Relaxed surfaces of CdZn3O4 (Pmn21)

Miller indices refer to the conventional cell with roughly a = 6.7 Å, b = 5.8 Å, c = 5.3 Å. A slab's termination, or an adsorbate's site, needn't be the most stable one. Unless it was free, the lattice is the bulk crystal's, which may come from another functional.

A (010) slab (4 Cd, 16 O and 12 Zn atoms), relaxed in r2SCAN+rVV10:
32
Lattice="5.3207 0 0 0 6.6351 0 0 0 24.0396" pbc="T T F"
O 3.082 0 7.194
Cd 5.164 0 7.423
O 3.34 3.318 7.389
Zn 5.143 3.318 7.748
Zn 2.681 1.654 8.094
Zn 2.681 4.981 8.094
O 0.727 1.748 8.306
O 0.727 4.887 8.306
O 3.402 1.537 9.996
O 3.402 5.098 9.996
Zn 0.028 1.645 10.179
Zn 0.028 4.99 10.179
O 0.731 0 10.949
Zn 2.703 0 10.962
Cd 2.699 3.318 11
O 0.483 3.318 11.131
O 3.143 0 12.909
Cd 0.038 0 13.04
Zn 0.042 3.318 13.077
O 3.392 3.318 13.091
Zn 2.688 1.672 13.861
Zn 2.688 4.963 13.861
O 0.742 1.78 14.043
O 0.742 4.855 14.043
O 3.387 1.569 15.734
O 3.387 5.066 15.734
Zn 0.02 1.663 15.945
Zn 0.02 4.972 15.945
Zn 2.483 0 16.292
Cd 2.504 3.318 16.617
O 0.679 0 16.651
O 0.422 3.318 16.845

A (010) slab (4 Cd, 16 O and 12 Zn atoms), relaxed in r2SCAN+rVV10:
32
Lattice="5.3207 0 0 0 6.6351 0 0 0 24.0833" pbc="T T F"
O 3.367 1.556 7.202
O 3.367 5.079 7.202
Zn 5.164 1.628 7.588
Zn 5.164 5.007 7.588
O 0.718 0 8.072
Zn 2.685 0 8.05
Cd 2.662 3.318 8.131
O 0.469 3.318 8.288
O 3.133 0 10.059
Cd 0.013 0 10.214
Zn 0.003 3.318 10.257
O 3.373 3.318 10.276
Zn 2.706 1.649 11.051
Zn 2.706 4.986 11.051
O 0.746 1.782 11.185
O 0.746 4.853 11.185
O 3.406 1.536 12.899
O 3.406 5.099 12.899
Zn 0.046 1.669 13.032
Zn 0.046 4.966 13.032
O 0.712 0 13.807
Zn 2.663 0 13.827
Cd 2.674 3.318 13.869
O 0.473 3.318 14.025
O 3.13 0 15.796
Cd 0.001 0 15.952
Zn 0.025 3.318 16.033
O 3.379 3.318 16.012
Zn 2.504 1.69 16.496
Zn 2.504 4.945 16.496
O 0.707 1.762 16.882
O 0.707 4.873 16.882
